Relaxed structures: Pm-3m ZrRh3(100) on Fm-3m MgO(100)

5 cells of ZrRh3(100) on 9 of MgO(100), with [02-1] along [011]; the film is strained by +1.2% and +1.2% in the plane and −1.1% along its normal. The learned potential PET-MAD placed the film on the substrate, for up to three pairs of terminations. DFT then relaxed up to 6 Å on each side of the interface, with the rest of the substrate held and the rest of the film rigid, and the same atoms of each slab alone.

The interface (81 Mg, 81 O, 45 Rh and 15 Zr atoms), relaxed in r2SCAN+rVV10:
222
Lattice="8.8772 0 0 0 8.8772 0 0 0 43.2" pbc="T T F"
Mg 2.956 0 7.22
Mg 5.915 0 7.22
Mg 8.875 0 7.22
O 1.477 1.479 7.204
O 4.436 1.479 7.204
O 7.396 1.479 7.204
Mg 2.956 2.959 7.22
Mg 5.915 2.959 7.22
Mg 8.875 2.959 7.22
O 1.477 4.438 7.204
O 4.436 4.438 7.204
O 7.396 4.438 7.204
Mg 2.956 5.918 7.22
Mg 5.915 5.918 7.22
Mg 8.875 5.918 7.22
O 1.477 7.397 7.204
O 4.436 7.397 7.204
O 7.396 7.397 7.204
O 2.956 -0.001 9.327
O 5.915 -0.001 9.327
O 8.874 -0.001 9.327
Mg 1.477 1.479 9.308
Mg 4.436 1.479 9.308
Mg 7.395 1.479 9.308
O 2.956 2.958 9.327
O 5.915 2.958 9.327
O 8.874 2.958 9.327
Mg 1.477 4.439 9.308
Mg 4.436 4.439 9.308
Mg 7.395 4.439 9.308
O 2.956 5.918 9.327
O 5.915 5.918 9.327
O 8.874 5.918 9.327
Mg 1.477 7.397 9.308
Mg 4.436 7.397 9.308
Mg 7.395 7.397 9.308
Mg 2.957 0 11.402
Mg 5.916 0 11.402
Mg 8.875 0 11.402
O 1.478 1.479 11.42
O 4.437 1.479 11.42
O 7.396 1.479 11.42
Mg 2.957 2.959 11.402
Mg 5.916 2.959 11.402
Mg 8.875 2.959 11.402
O 1.478 4.438 11.42
O 4.437 4.438 11.42
O 7.396 4.438 11.42
Mg 2.957 5.918 11.402
Mg 5.916 5.918 11.402
Mg 8.875 5.918 11.402
O 1.478 7.397 11.42
O 4.437 7.397 11.42
O 7.396 7.397 11.42
O 0 0 13.503
O 2.959 0 13.503
O 5.918 0 13.503
Mg 1.48 1.48 13.503
Mg 4.439 1.48 13.503
Mg 7.398 1.48 13.503
O 0 2.959 13.503
O 2.959 2.959 13.503
O 5.918 2.959 13.503
Mg 1.48 4.439 13.503
Mg 4.439 4.439 13.503
Mg 7.398 4.439 13.503
O 0 5.918 13.503
O 2.959 5.918 13.503
O 5.918 5.918 13.503
Mg 1.48 7.398 13.503
Mg 4.439 7.398 13.503
Mg 7.398 7.398 13.503
Mg 0 0 15.595
Mg 2.959 0 15.595
Mg 5.918 0 15.595
O 1.48 1.48 15.595
O 4.439 1.48 15.595
O 7.398 1.48 15.595
Mg 0 2.959 15.595
Mg 2.959 2.959 15.595
Mg 5.918 2.959 15.595
O 1.48 4.439 15.595
O 4.439 4.439 15.595
O 7.398 4.439 15.595
Mg 0 5.918 15.595
Mg 2.959 5.918 15.595
Mg 5.918 5.918 15.595
O 1.48 7.398 15.595
O 4.439 7.398 15.595
O 7.398 7.398 15.595
O 0 0 17.687
O 2.959 0 17.687
O 5.918 0 17.687
Mg 1.48 1.48 17.687
Mg 4.439 1.48 17.687
Mg 7.398 1.48 17.687
O 0 2.959 17.687
O 2.959 2.959 17.687
O 5.918 2.959 17.687
Mg 1.48 4.439 17.687
Mg 4.439 4.439 17.687
Mg 7.398 4.439 17.687
O 0 5.918 17.687
O 2.959 5.918 17.687
O 5.918 5.918 17.687
Mg 1.48 7.398 17.687
Mg 4.439 7.398 17.687
Mg 7.398 7.398 17.687
O 1.48 1.48 19.785
O 4.442 1.481 19.787
O 7.394 1.478 19.786
Mg 2.96 2.964 19.787
Mg 5.916 2.961 19.787
Mg 8.873 2.96 19.787
O 1.478 4.442 19.787
O 4.44 4.444 19.786
O 7.392 4.441 19.786
Mg 2.961 5.92 19.787
Mg 5.918 5.918 19.785
Mg 8.875 5.916 19.787
O 1.481 7.394 19.787
O 4.444 7.396 19.786
O 7.396 7.392 19.786
Mg 2.964 8.876 19.787
Mg 5.92 8.875 19.787
Mg 8.876 8.872 19.787
Mg 1.48 1.479 21.869
Mg 4.441 1.487 21.886
Mg 7.396 1.472 21.886
O 2.964 2.978 21.876
O 5.909 2.972 21.895
O 8.858 2.963 21.876
Mg 1.471 4.44 21.886
Mg 7.386 4.433 21.889
Mg 4.433 4.451 21.89
O 2.972 5.927 21.895
O 5.918 5.918 21.92
O 8.863 5.909 21.896
Mg 1.487 7.396 21.886
Mg 4.45 7.404 21.89
Mg 7.403 7.386 21.89
O 2.978 8.873 21.877
O 5.927 8.864 21.896
O 8.873 8.858 21.877
O 1.481 1.479 23.893
Mg 5.955 0.017 24.016
Mg 2.976 0.052 23.987
O 4.444 1.502 23.967
O 7.396 1.457 23.967
Mg 5.883 2.943 24.013
Mg 8.863 2.907 23.985
Mg 2.908 2.974 23.986
O 1.456 4.441 23.966
O 4.41 4.473 24.05
Mg 0.015 5.881 24.016
Mg 2.941 5.954 24.014
O 1.501 7.394 23.968
O 4.472 7.425 24.05
Mg 0.053 8.861 23.987
O 7.362 4.412 24.05
Mg 5.916 5.919 24.066
O 7.424 7.364 24.051
Rh 6.957 4.202 26.357
Rh 4.181 4.872 26.355
Rh 7.632 6.975 26.355
Rh 4.855 7.652 26.356
Rh 5.901 1.49 26.48
Rh 1.472 5.928 26.479
Rh 8.586 0.652 26.587
Rh 3.219 2.326 26.594
Rh 0.628 3.246 26.591
Rh 2.303 8.613 26.59
Zr 5.057 3.268 28.287
Zr 8.566 5.081 28.286
Rh 5.907 5.926 28.261
Zr 3.245 6.776 28.286
Zr 6.752 8.588 28.283
Rh 4.141 0.549 28.381
Zr 1.462 1.488 28.411
Rh 7.666 2.428 28.38
Rh 2.405 4.166 28.381
Rh 0.526 7.691 28.379
Rh 8.543 0.6 30.269
Rh 5.904 1.489 30.258
Rh 3.265 2.377 30.268
Rh 0.577 3.289 30.268
Rh 6.789 4.173 30.261
Rh 4.15 5.043 30.261
Rh 1.466 5.928 30.258
Rh 7.658 6.813 30.26
Rh 5.02 7.682 30.26
Rh 2.354 8.567 30.268
Rh 4.129 0.601 32.194
Zr 1.465 1.491 32.174
Rh 7.68 2.376 32.194
Zr 5.015 3.266 32.174
Rh 2.354 4.152 32.194
Zr 8.566 5.041 32.174
Rh 5.905 5.927 32.194
Zr 3.24 6.817 32.174
Rh 0.578 7.702 32.194
Zr 6.791 8.592 32.174
Rh 8.569 0.601 34.139
Rh 5.904 1.488 34.139
Rh 3.243 2.377 34.139
Rh 0.577 3.264 34.139
Rh 6.794 4.152 34.139
Rh 4.128 5.039 34.139
Rh 1.467 5.927 34.139
Rh 7.679 6.815 34.139
Rh 5.018 7.703 34.139
Rh 2.353 8.59 34.139
Zr 1.467 1.489 35.949
Zr 5.018 3.264 35.949
Zr 8.569 5.04 35.949
Zr 3.243 6.815 35.949
Zr 6.794 8.591 35.949
Rh 4.13 0.6 36.026
Rh 7.681 2.375 36.026
Rh 2.355 4.151 36.026
Rh 5.906 5.926 36.026
Rh 0.579 7.701 36.026

The strained slab of Pm-3m ZrRh3(100) alone (45 Rh and 15 Zr atoms), relaxed in r2SCAN+rVV10:
60
Lattice="8.8772 0 0 0 8.8772 0 0 0 23.04" pbc="T T F"
Rh 8.566 0.601 6.741
Rh 5.902 1.49 6.741
Rh 3.239 2.377 6.741
Rh 0.576 3.265 6.741
Rh 6.79 4.152 6.741
Rh 4.127 5.04 6.741
Rh 1.464 5.928 6.741
Rh 7.678 6.816 6.741
Rh 5.015 7.703 6.741
Rh 2.352 8.591 6.741
Zr 1.464 1.49 8.538
Zr 5.014 3.265 8.538
Zr 8.565 5.04 8.538
Zr 3.239 6.816 8.538
Zr 6.79 8.591 8.538
Rh 4.127 0.602 8.611
Rh 7.678 2.377 8.611
Rh 2.352 4.153 8.611
Rh 5.902 5.928 8.611
Rh 0.576 7.704 8.611
Rh 8.566 0.602 10.502
Rh 5.902 1.49 10.502
Rh 3.239 2.377 10.502
Rh 0.576 3.265 10.502
Rh 6.79 4.152 10.502
Rh 4.127 5.041 10.502
Rh 1.464 5.928 10.502
Rh 7.678 6.816 10.502
Rh 5.015 7.703 10.502
Rh 2.351 8.591 10.502
Rh 4.127 0.601 12.436
Zr 1.463 1.491 12.417
Rh 7.678 2.377 12.436
Zr 5.014 3.266 12.417
Rh 2.352 4.152 12.436
Zr 8.565 5.042 12.417
Rh 5.903 5.927 12.436
Zr 3.238 6.817 12.417
Rh 0.576 7.703 12.436
Zr 6.789 8.593 12.417
Rh 8.567 0.602 14.382
Rh 5.902 1.489 14.382
Rh 3.241 2.377 14.382
Rh 0.576 3.264 14.382
Rh 6.792 4.152 14.382
Rh 4.127 5.04 14.382
Rh 1.466 5.928 14.382
Rh 7.677 6.815 14.382
Rh 5.016 7.703 14.382
Rh 2.351 8.591 14.382
Zr 1.466 1.489 16.192
Zr 5.017 3.265 16.192
Zr 8.568 5.04 16.192
Zr 3.241 6.816 16.192
Zr 6.792 8.591 16.192
Rh 4.128 0.6 16.269
Rh 7.679 2.376 16.269
Rh 2.353 4.151 16.269
Rh 5.904 5.926 16.269
Rh 0.578 7.702 16.269

The interface (81 Mg, 81 O, 45 Rh and 15 Zr atoms), relaxed in r2SCAN+rVV10:
222
Lattice="8.8772 0 0 0 8.8772 0 0 0 43.2" pbc="T T F"
O 1.477 1.479 7.148
O 4.436 1.479 7.148
O 7.396 1.479 7.148
O 1.477 4.438 7.148
O 4.436 4.438 7.148
O 7.396 4.438 7.148
O 1.477 7.397 7.148
O 4.436 7.397 7.148
O 7.396 7.397 7.148
Mg 2.956 0 7.163
Mg 5.915 0 7.163
Mg 8.875 0 7.163
Mg 2.956 2.959 7.163
Mg 5.915 2.959 7.163
Mg 8.875 2.959 7.163
Mg 2.956 5.918 7.163
Mg 5.915 5.918 7.163
Mg 8.875 5.918 7.163
O 2.956 -0.001 9.271
O 5.915 -0.001 9.271
O 8.874 -0.001 9.271
Mg 1.477 1.479 9.252
Mg 4.436 1.479 9.252
Mg 7.395 1.479 9.252
O 2.956 2.958 9.271
O 5.915 2.958 9.271
O 8.874 2.958 9.271
Mg 1.477 4.439 9.252
Mg 4.436 4.439 9.252
Mg 7.395 4.439 9.252
O 2.956 5.918 9.271
O 5.915 5.918 9.271
O 8.874 5.918 9.271
Mg 1.477 7.397 9.252
Mg 4.436 7.397 9.252
Mg 7.395 7.397 9.252
Mg 2.957 0 11.346
Mg 5.916 0 11.346
Mg 8.875 0 11.346
Mg 2.957 2.959 11.346
Mg 5.916 2.959 11.346
Mg 8.875 2.959 11.346
Mg 2.957 5.918 11.346
Mg 5.916 5.918 11.346
Mg 8.875 5.918 11.346
O 1.478 1.479 11.364
O 4.437 1.479 11.364
O 7.396 1.479 11.364
O 1.478 4.438 11.364
O 4.437 4.438 11.364
O 7.396 4.438 11.364
O 1.478 7.397 11.364
O 4.437 7.397 11.364
O 7.396 7.397 11.364
O 0 0 13.446
O 2.959 0 13.446
O 5.918 0 13.446
Mg 1.48 1.48 13.446
Mg 4.439 1.48 13.446
Mg 7.398 1.48 13.446
O 0 2.959 13.446
O 2.959 2.959 13.446
O 5.918 2.959 13.446
Mg 1.48 4.439 13.446
Mg 4.439 4.439 13.446
Mg 7.398 4.439 13.446
O 0 5.918 13.446
O 2.959 5.918 13.446
O 5.918 5.918 13.446
Mg 1.48 7.398 13.446
Mg 4.439 7.398 13.446
Mg 7.398 7.398 13.446
Mg 0 0 15.539
Mg 2.959 0 15.539
Mg 5.918 0 15.539
O 1.48 1.48 15.539
O 4.439 1.48 15.539
O 7.398 1.48 15.539
Mg 0 2.959 15.539
Mg 2.959 2.959 15.539
Mg 5.918 2.959 15.539
O 1.48 4.439 15.539
O 4.439 4.439 15.539
O 7.398 4.439 15.539
Mg 0 5.918 15.539
Mg 2.959 5.918 15.539
Mg 5.918 5.918 15.539
O 1.48 7.398 15.539
O 4.439 7.398 15.539
O 7.398 7.398 15.539
O 0 0 17.631
O 2.959 0 17.631
O 5.918 0 17.631
Mg 1.48 1.48 17.631
Mg 4.439 1.48 17.631
Mg 7.398 1.48 17.631
O 0 2.959 17.631
O 2.959 2.959 17.631
O 5.918 2.959 17.631
Mg 1.48 4.439 17.631
Mg 4.439 4.439 17.631
Mg 7.398 4.439 17.631
O 0 5.918 17.631
O 2.959 5.918 17.631
O 5.918 5.918 17.631
Mg 1.48 7.398 17.631
Mg 4.439 7.398 17.631
Mg 7.398 7.398 17.631
O 1.476 1.469 19.732
O 4.441 1.475 19.731
O 7.407 1.476 19.728
Mg 0.003 2.957 19.727
Mg 2.957 2.952 19.727
Mg 5.921 2.958 19.73
O 1.48 4.439 19.731
O 4.442 4.437 19.735
O 7.402 4.443 19.731
Mg 0.006 5.913 19.726
Mg 2.969 5.912 19.734
Mg 5.92 5.917 19.733
O 1.486 7.381 19.736
O 4.445 7.39 19.739
O 7.407 7.387 19.733
Mg 0.007 8.864 19.729
Mg 2.963 8.866 19.736
Mg 5.925 8.872 19.728
Mg 1.478 1.44 21.83
Mg 4.435 1.472 21.819
Mg 7.407 1.491 21.812
O 2.935 2.943 21.801
O 5.94 2.975 21.827
O 8.864 2.975 21.831
Mg 1.48 4.423 21.822
Mg 4.453 4.419 21.837
Mg 7.388 4.439 21.819
Mg 1.518 7.372 21.839
Mg 7.412 7.384 21.829
O 0.025 8.83 21.833
O 2.953 8.844 21.846
O 5.947 8.875 21.804
O 0.012 5.902 21.874
O 2.969 5.905 21.86
O 5.942 5.911 21.863
Mg 4.453 7.406 21.858
O 4.427 1.497 23.838
Mg 5.974 0.079 23.862
O 1.418 1.42 23.912
O 7.431 1.497 23.866
Mg 2.901 2.888 23.86
Mg 8.863 2.934 23.931
O 1.454 4.376 23.927
O 4.426 4.377 23.898
O 7.457 7.4 23.944
O 4.531 7.454 23.947
Mg 0.009 8.844 23.914
Mg 5.88 2.93 24.008
Mg 3.053 5.822 23.97
Mg 0.025 5.891 23.974
Mg 5.895 5.965 24.008
Mg 3.02 0.013 24.098
O 7.379 4.489 24.188
O 1.569 7.257 24.166
Rh 1.307 4.067 26.255
Rh 7.92 7.573 26.3
Zr 7.332 4.667 26.495
Zr 1.725 6.867 26.484
Rh 4.519 5.685 26.635
Zr 0.22 1.34 26.686
Rh 6.357 2.056 26.654
Rh 2.83 0.433 26.806
Zr 3.836 3.08 26.778
Zr 5.325 8.236 26.77
Rh 8.186 3.074 28.442
Rh 0.137 5.709 28.364
Rh 7.262 0.328 28.499
Rh 1.908 2.244 28.494
Rh 5.555 3.944 28.492
Rh 2.74 4.859 28.497
Rh 6.412 6.534 28.452
Rh 3.621 7.427 28.518
Rh 0.949 8.362 28.475
Rh 4.622 1.268 28.566
Rh 2.803 0.384 30.449
Zr 0.143 1.271 30.435
Zr 3.701 3.065 30.433
Zr 7.271 4.82 30.431
Zr 1.886 6.587 30.44
Rh 8.122 7.474 30.449
Zr 5.474 8.333 30.428
Rh 6.376 2.139 30.461
Rh 1.037 3.933 30.452
Rh 4.579 5.694 30.451
Rh 7.246 0.376 32.359
Rh 4.583 1.265 32.359
Rh 1.92 2.152 32.359
Rh 8.134 3.041 32.359
Rh 5.471 3.927 32.359
Rh 2.808 4.816 32.359
Rh 0.145 5.703 32.359
Rh 6.358 6.592 32.359
Rh 3.696 7.478 32.359
Rh 1.032 8.367 32.359
Rh 2.808 0.377 34.314
Zr 0.146 1.267 34.285
Rh 6.359 2.152 34.314
Zr 3.697 3.043 34.285
Rh 1.032 3.927 34.314
Zr 7.247 4.818 34.285
Rh 4.583 5.703 34.314
Zr 1.921 6.593 34.285
Rh 8.134 7.478 34.314
Zr 5.472 8.369 34.285
Rh 7.251 0.372 36.098
Rh 4.583 1.264 36.099
Rh 1.925 2.147 36.098
Rh 8.134 3.039 36.099
Rh 5.476 3.923 36.098
Rh 2.808 4.815 36.099
Rh 0.149 5.698 36.098
Rh 6.358 6.59 36.099
Rh 3.7 7.474 36.098
Rh 1.032 8.366 36.099

The strained slab of Pm-3m ZrRh3(100) alone (45 Rh and 15 Zr atoms), relaxed in r2SCAN+rVV10:
60
Lattice="8.8772 0 0 0 8.8772 0 0 0 23.04" pbc="T T F"
Rh 2.892 0.277 6.778
Zr 0.228 1.164 6.828
Rh 6.443 2.052 6.778
Zr 3.779 2.94 6.828
Rh 1.116 3.827 6.778
Zr 7.33 4.715 6.828
Rh 4.667 5.603 6.778
Zr 2.004 6.491 6.828
Rh 8.218 7.378 6.778
Zr 5.555 8.266 6.828
Rh 7.33 0.277 8.653
Rh 4.667 1.164 8.653
Rh 2.004 2.052 8.653
Rh 8.218 2.94 8.653
Rh 5.555 3.827 8.653
Rh 2.892 4.715 8.653
Rh 0.228 5.603 8.653
Rh 6.443 6.491 8.653
Rh 3.779 7.378 8.653
Rh 1.116 8.266 8.653
Rh 2.892 0.276 10.629
Zr 0.228 1.165 10.591
Rh 6.443 2.052 10.629
Zr 3.779 2.94 10.591
Rh 1.116 3.827 10.629
Zr 7.33 4.715 10.591
Rh 4.667 5.603 10.629
Zr 2.004 6.491 10.591
Rh 8.218 7.378 10.629
Zr 5.555 8.266 10.591
Rh 7.33 0.276 12.528
Rh 4.667 1.165 12.528
Rh 2.004 2.052 12.528
Rh 8.218 2.94 12.528
Rh 5.555 3.827 12.528
Rh 2.891 4.716 12.528
Rh 0.228 5.602 12.528
Rh 6.442 6.491 12.528
Rh 3.779 7.378 12.528
Rh 1.116 8.267 12.528
Rh 2.891 0.276 14.483
Zr 0.229 1.167 14.454
Rh 6.442 2.052 14.483
Zr 3.78 2.942 14.454
Rh 1.116 3.827 14.483
Zr 7.331 4.718 14.454
Rh 4.667 5.603 14.483
Zr 2.005 6.493 14.454
Rh 8.218 7.378 14.483
Zr 5.556 8.269 14.454
Rh 7.335 0.272 16.267
Rh 4.667 1.164 16.268
Rh 2.009 2.047 16.267
Rh 8.218 2.939 16.268
Rh 5.559 3.823 16.267
Rh 2.891 4.715 16.268
Rh 0.233 5.598 16.267
Rh 6.442 6.49 16.268
Rh 3.784 7.373 16.267
Rh 1.116 8.265 16.268
